Relaxed structures: P31c Si3N4(10-10) on Pm-3m PbTiO3(110)

1 cell of Si3N4(10-10) on 2 of PbTiO3(110), with [0001] along [1-10]; the film is strained by +1.5% and −1.0% in the plane and −0.1% along its normal. The learned potential PET-MAD placed the film on the substrate, for up to three pairs of terminations. DFT then relaxed up to 6 Å on each side of the interface, with the rest of the substrate held and the rest of the film rigid, and the same atoms of each slab alone.

The interface (48 N, 42 O, 14 Pb, 36 Si and 14 Ti atoms), relaxed in r2SCAN+rVV10:
154
Lattice="0 5.5573 0 -7.8592 0 0 0 0 53.76" pbc="T T F"
O -5.882 3.833 6.931
O -1.952 3.833 6.931
Pb -7.841 4.952 7.389
Pb -3.912 4.952 7.389
O -7.85 2.857 8.386
O -3.921 2.857 8.386
Ti -5.879 2.837 8.565
Ti -1.95 2.837 8.565
O -5.886 1.226 9.541
O -1.956 1.226 9.541
O -5.897 4.083 9.837
O -1.967 4.083 9.837
Ti -5.807 0.149 11.04
Ti -1.877 0.149 11.04
O -3.938 5.512 11.18
O -0.008 5.512 11.18
Pb -7.815 3.034 11.257
Pb -3.885 3.034 11.257
O -5.894 1.389 12.499
O -1.965 1.389 12.499
O -5.894 4.168 12.499
O -1.965 4.168 12.499
Pb -3.93 0 13.889
Pb 0 0 13.889
Ti -5.894 2.779 13.889
O -3.93 2.779 13.889
Ti -1.965 2.779 13.889
O 0 2.779 13.889
O -5.894 1.389 15.278
O -1.965 1.389 15.278
O -5.894 4.168 15.278
O -1.965 4.168 15.278
Ti -5.894 0 16.667
O -3.93 0 16.667
Ti -1.965 0 16.667
O 0 0 16.667
Pb -3.93 2.779 16.667
Pb 0 2.779 16.667
O -5.894 1.389 18.057
O -1.965 1.389 18.057
O -5.894 4.168 18.057
O -1.965 4.168 18.057
Pb -3.93 0 19.446
Pb 0 0 19.446
Ti -5.894 2.779 19.446
O -3.93 2.779 19.446
Ti -1.965 2.779 19.446
O 0 2.779 19.446
O -1.899 4.348 20.713
O -5.963 4.298 20.774
O -5.887 1.525 20.914
O -1.981 1.597 20.965
O -3.936 0.062 22.093
Pb -0.012 2.679 22.229
Ti -1.947 5.434 22.203
Ti -5.907 5.477 22.197
O -0.004 0.23 22.263
Pb -3.899 2.517 22.292
O -1.892 4.135 23.447
O -6.017 4.159 23.564
O -5.636 1.393 23.803
O -2.309 1.345 23.994
Pb -3.923 5.056 24.728
O -0.035 2.627 24.825
Pb -7.774 5.335 24.964
Ti -6.037 2.648 25.153
Ti -1.819 2.449 25.416
O -4.053 2.621 26.011
O -1.677 4.173 26.297
O -6.367 4.188 26.58
N -6.251 1.487 26.658
N -3.78 0.128 26.822
N -1.217 1.267 26.825
Si -4.589 1.53 27.173
Si -2.198 5.408 27.253
Si -7.587 1.5 27.733
Si -6.553 4.284 28.214
N -7.5 0.088 28.711
N -7.485 2.896 28.72
N -4.453 1.536 28.902
N -2.299 5.132 28.918
N -5.085 4.253 29.182
Si -3.91 5.511 29.465
Si -0.913 5.464 29.884
Si -4.861 2.756 30.047
Si -7.808 2.696 30.422
N -1.12 1.442 30.691
N -0.58 4.21 31.006
N -6.224 2.402 31.061
N -3.554 0.184 31.166
N -3.567 2.959 31.191
Si -2.616 1.58 31.589
Si -3.641 4.367 32.191
Si -0.659 4.357 32.724
Si -6.012 2.724 32.753
N -5.186 4.247 32.989
N -7.667 0.168 33.32
N -2.294 1.575 33.297
N -7.668 2.946 33.275
N -2.298 4.352 33.299
N -5.185 1.466 33.612
Si -6.013 5.504 33.85
Si -0.658 1.579 33.875
Si -3.632 1.569 34.407
Si -2.609 4.351 35.001
N -3.571 0.158 35.407
N -3.523 2.941 35.429
N -6.226 5.175 35.534
N -0.584 1.458 35.607
N -1.125 4.241 35.909
Si -7.81 5.491 36.177
Si -4.861 5.494 36.555
Si -0.936 2.718 36.743
Si -3.882 2.712 37.117
N -5.056 1.462 37.385
N -4.512 4.234 37.692
N -2.3 2.393 37.767
N -7.449 0.163 37.863
N -7.501 2.936 37.887
Si -6.538 1.573 38.294
Si -7.565 4.348 38.886
Si -4.589 4.357 39.422
Si -2.082 2.724 39.45
N -1.256 4.247 39.687
N -3.738 0.168 40.018
N -6.224 1.575 39.995
N -3.739 2.946 39.973
N -6.228 4.352 39.997
N -1.255 1.466 40.31
Si -2.084 5.504 40.547
Si -4.588 1.579 40.573
Si -7.562 1.569 41.105
Si -6.512 4.3 41.708
N -7.489 0.123 42.062
N -7.432 2.901 42.161
N -2.328 5.188 42.211
N -4.564 1.468 42.315
N -5.033 4.157 42.602
Si -3.948 5.476 42.806
Si -0.929 5.484 43.17
Si -4.787 2.686 43.585
Si -7.805 2.701 43.846
N -1.085 1.401 44.097
N -0.608 4.243 44.294
N -3.767 0.152 44.452
N -6.234 2.574 44.627
N -3.399 2.859 44.757
Si -2.595 1.288 44.989
Si -3.618 4.461 45.659
Si -0.822 4.568 45.962
Si -6.21 3.437 46.164
N -2.2 5.484 46.264
N -4.9 4.242 46.663
N -7.708 3.647 46.86

The strained slab of P31c Si3N4(10-10) alone (48 N and 36 Si atoms), relaxed in r2SCAN+rVV10:
84
Lattice="0 5.5573 0 -7.8592 0 0 0 0 33.6" pbc="T T F"
N -3.76 0.909 6.58
N -0.946 1.443 6.762
N -6.136 2.714 7.193
Si -2.271 0.691 7.286
Si -4.751 1.808 7.481
Si -7.547 1.687 7.793
Si -6.53 4.07 8.447
N -7.334 0.084 8.688
N -2.307 5.37 8.811
N -7.712 2.943 8.991
N -4.55 1.462 9.147
N -5.009 4.18 9.332
Si -3.878 5.483 9.601
Si -0.864 5.472 9.861
Si -4.87 2.708 10.272
Si -0.026 2.709 10.641
N -1.11 1.387 10.841
N -0.644 4.26 11.132
N -6.265 2.436 11.236
N -3.504 0.117 11.285
N -3.57 2.901 11.382
Si -2.591 1.52 11.737
Si -3.635 4.339 12.347
Si -6.017 2.747 12.904
Si -0.664 4.38 12.876
N -5.191 4.269 13.141
N -2.3 1.598 13.449
N -7.673 2.969 13.427
N -7.673 0.191 13.472
N -2.303 4.374 13.451
N -5.19 1.488 13.764
Si -0.663 1.602 14.027
Si -6.019 5.526 14.001
Si -3.637 1.591 14.559
Si -2.614 4.374 15.153
N -3.576 0.181 15.558
N -3.528 2.964 15.581
N -6.231 5.197 15.686
N -0.589 1.48 15.759
N -1.13 4.264 16.061
Si -7.816 5.514 16.329
Si -4.866 5.517 16.707
Si -0.942 2.741 16.895
Si -3.887 2.734 17.268
N -5.061 1.484 17.537
N -4.517 4.257 17.843
N -2.305 2.416 17.919
N -7.454 0.185 18.015
N -7.506 2.958 18.039
Si -6.543 1.596 18.446
Si -7.57 4.37 19.037
Si -2.088 2.747 19.602
Si -4.594 4.38 19.574
N -1.262 4.269 19.838
N -6.229 1.598 20.147
N -3.744 2.969 20.125
N -6.233 4.374 20.149
N -3.743 0.191 20.17
N -1.261 1.488 20.462
Si -4.593 1.602 20.725
Si -2.089 5.526 20.699
Si -7.567 1.591 21.257
Si -6.518 4.322 21.86
N -7.495 0.146 22.214
N -7.437 2.923 22.312
N -2.333 5.211 22.363
N -4.569 1.49 22.467
N -5.038 4.18 22.754
Si -3.953 5.499 22.958
Si -0.934 5.507 23.322
Si -4.792 2.708 23.737
Si -7.811 2.724 23.997
N -1.09 1.423 24.249
N -0.613 4.265 24.446
N -3.772 0.175 24.603
N -6.239 2.596 24.778
N -3.404 2.881 24.909
Si -2.6 1.311 25.141
Si -3.623 4.484 25.81
Si -0.827 4.59 26.113
Si -6.215 3.46 26.316
N -2.205 5.506 26.415
N -4.905 4.265 26.814
N -7.713 3.669 27.012

The interface (48 N, 42 O, 14 Pb, 36 Si and 14 Ti atoms), relaxed in r2SCAN+rVV10:
154
Lattice="0 5.5573 0 -7.8592 0 0 0 0 53.76" pbc="T T F"
O -5.882 3.833 6.839
O -1.952 3.833 6.839
Pb -7.841 4.952 7.297
Pb -3.912 4.952 7.297
O -7.85 2.857 8.293
O -3.921 2.857 8.293
Ti -5.879 2.837 8.473
Ti -1.95 2.837 8.473
O -5.886 1.226 9.449
O -1.956 1.226 9.449
O -5.897 4.083 9.745
O -1.967 4.083 9.745
Ti -5.807 0.149 10.948
Ti -1.877 0.149 10.948
O -3.938 5.512 11.088
O -0.008 5.512 11.088
Pb -7.815 3.034 11.165
Pb -3.885 3.034 11.165
O -5.894 1.389 12.407
O -1.965 1.389 12.407
O -5.894 4.168 12.407
O -1.965 4.168 12.407
Pb -3.93 0 13.797
Pb 0 0 13.797
Ti -5.894 2.779 13.797
O -3.93 2.779 13.797
Ti -1.965 2.779 13.797
O 0 2.779 13.797
O -5.894 1.389 15.186
O -1.965 1.389 15.186
O -5.894 4.168 15.186
O -1.965 4.168 15.186
Ti -5.894 0 16.575
O -3.93 0 16.575
Ti -1.965 0 16.575
O 0 0 16.575
Pb -3.93 2.779 16.575
Pb 0 2.779 16.575
O -5.894 1.389 17.965
O -1.965 1.389 17.965
O -5.894 4.168 17.965
O -1.965 4.168 17.965
Pb -3.93 0 19.354
Pb 0 0 19.354
Ti -5.894 2.779 19.354
O -3.93 2.779 19.354
Ti -1.965 2.779 19.354
O 0 2.779 19.354
O -2.096 4.181 20.686
O -5.899 1.362 20.766
O -2.022 1.405 20.78
O -5.824 4.102 20.77
Pb -3.893 2.956 21.891
O -0.024 5.415 21.94
Pb -7.726 2.856 22.057
O -3.972 0.003 22.209
Ti -1.851 0.042 22.184
Ti -5.796 0.096 22.241
O -1.961 4.066 23.372
O -6.176 1.327 23.598
O -1.561 1.252 23.638
O -6.105 4.051 23.559
Ti -2.197 2.723 24.606
Ti -5.677 2.858 24.948
O -3.977 2.403 24.998
Pb -7.636 5.482 25.041
O -1.294 3.233 25.944
O -6.827 1.891 26.136
O -5.6 4.274 26.213
Pb -2.469 5.296 27.105
Si -7.095 1.779 27.76
Si -5.599 4.462 27.87
N -6.72 0.16 28.182
N -0.836 1.59 28.53
N -6.228 3 28.547
N -4.056 4.782 28.48
N -1.278 4.36 28.76
Si -0.271 0.044 29.188
Si -1.293 2.898 29.605
Si -3.676 4.457 30.139
Si -6.204 2.884 30.293
N -2.869 2.906 30.377
N -5.348 1.489 30.821
N -7.855 2.868 30.814
N -5.304 4.262 30.802
N -7.801 0.08 30.865
N -2.842 0.17 31.028
Si -3.682 1.686 31.314
Si -6.159 0.072 31.401
Si -1.324 0.067 31.907
Si -0.31 2.848 32.503
N -1.271 1.48 32.907
N -1.225 4.255 32.936
N -3.913 2.006 33.012
N -6.122 0.188 33.124
N -6.676 2.962 33.41
Si -5.503 1.712 33.678
Si -2.553 1.71 34.056
Si -6.488 4.485 34.244
Si -1.574 4.492 34.617
N -2.748 0.185 34.886
N -2.205 2.969 35.193
N -7.851 4.81 35.268
N -5.141 1.483 35.364
N -5.193 4.268 35.388
Si -4.231 0.073 35.795
Si -5.257 2.856 36.386
Si -2.281 2.846 36.923
Si -7.634 4.479 36.951
N -6.808 2.957 37.188
N -3.916 0.071 37.496
N -1.43 1.478 37.519
N -3.92 2.852 37.498
N -1.431 4.257 37.474
N -6.807 0.181 37.811
Si -7.636 1.7 38.048
Si -2.28 0.067 38.074
Si -5.254 0.077 38.606
Si -4.231 2.853 39.199
N -5.193 1.488 39.605
N -5.145 4.262 39.627
N -7.848 2.029 39.733
N -2.206 0.189 39.806
N -2.747 2.962 40.108
Si -1.573 1.712 40.375
Si -6.483 1.71 40.754
Si -2.558 4.485 40.942
Si -5.504 4.492 41.315
N -6.678 0.185 41.584
N -6.134 2.969 41.89
N -1.258 4.262 42.034
N -3.922 4.81 41.965
N -1.234 1.494 42.053
Si -0.33 0.078 42.447
Si -1.338 2.881 43.064
Si -6.225 2.896 43.603
Si -3.687 4.513 43.698
N -2.792 3.023 44
N -0.029 0.059 44.126
N -0.001 2.904 44.136
N -5.378 4.316 44.125
N -5.522 1.612 44.457
Si -6.257 0.113 44.617
N -2.899 0.17 44.634
Si -1.321 0.059 45.295
Si -3.037 1.852 45.332
Si -0.408 2.805 45.809
N -1.441 1.562 46.069
Si -5.467 1.874 46.263
N -6.189 0.247 46.431
N -0.842 4.4 46.428
N -3.968 2.31 46.615
N -6.769 2.891 46.758
Si -7.085 4.528 46.915

The strained slab of P31c Si3N4(10-10) alone (48 N and 36 Si atoms), relaxed in r2SCAN+rVV10:
84
Lattice="0 5.5573 0 -7.8592 0 0 0 0 32" pbc="T T F"
Si -7.051 1.718 6.567
N -6.739 0.086 6.727
N -3.944 5.047 6.853
N -6.162 2.993 7.045
N -0.81 1.591 7.062
Si -5.445 4.613 7.222
N -1.415 4.313 7.413
Si -0.378 5.556 7.675
Si -3.014 4.6 8.143
Si -1.294 2.81 8.187
N -2.876 2.923 8.846
Si -6.24 2.854 8.863
N -5.505 4.362 9.021
N -7.837 0.103 9.354
N -5.359 1.507 9.36
N -0.01 2.813 9.367
N -2.761 0.225 9.461
Si -3.667 1.702 9.773
Si -6.202 0.091 9.889
Si -1.321 0.083 10.421
Si -0.317 2.839 11.043
N -1.219 4.255 11.441
N -1.241 1.465 11.457
N -3.897 1.978 11.497
N -6.103 0.159 11.609
N -6.664 2.949 11.912
Si -5.491 1.699 12.179
Si -2.541 1.696 12.558
Si -6.476 4.472 12.745
Si -1.562 4.479 13.119
N -2.736 0.172 13.387
N -2.193 2.956 13.694
N -7.839 4.797 13.769
N -5.129 1.47 13.865
N -5.181 4.255 13.889
Si -4.219 0.06 14.296
Si -5.245 2.843 14.888
Si -2.269 2.833 15.424
Si -7.622 4.466 15.453
N -6.796 2.944 15.689
N -3.904 0.058 15.997
N -1.418 1.465 16.02
N -3.908 2.839 15.999
N -1.419 4.244 15.975
N -6.795 0.168 16.312
Si -7.624 1.687 16.55
Si -2.268 0.054 16.575
Si -5.242 0.064 17.107
Si -4.219 2.84 17.701
N -5.181 1.475 18.107
N -5.133 4.249 18.129
N -7.836 2.016 18.234
N -2.194 0.176 18.307
N -2.735 2.949 18.609
Si -1.561 1.699 18.877
Si -6.471 1.696 19.255
Si -2.546 4.472 19.443
Si -5.492 4.479 19.817
N -6.666 0.172 20.085
N -6.122 2.956 20.392
N -1.246 4.249 20.536
N -3.91 4.797 20.467
N -1.222 1.481 20.554
Si -0.318 0.065 20.948
Si -1.326 2.868 21.566
Si -6.213 2.883 22.105
Si -3.675 4.5 22.2
N -2.78 3.01 22.501
N -0.017 0.046 22.628
N -7.849 2.891 22.637
N -5.366 4.303 22.627
N -5.51 1.599 22.959
Si -6.245 0.1 23.118
N -2.888 0.157 23.136
Si -1.309 0.046 23.797
Si -3.025 1.839 23.834
Si -0.396 2.792 24.311
N -1.429 1.549 24.57
Si -5.455 1.861 24.764
N -6.177 0.234 24.933
N -0.83 4.387 24.93
N -3.956 2.297 25.117
N -6.758 2.878 25.26
Si -7.073 4.515 25.417
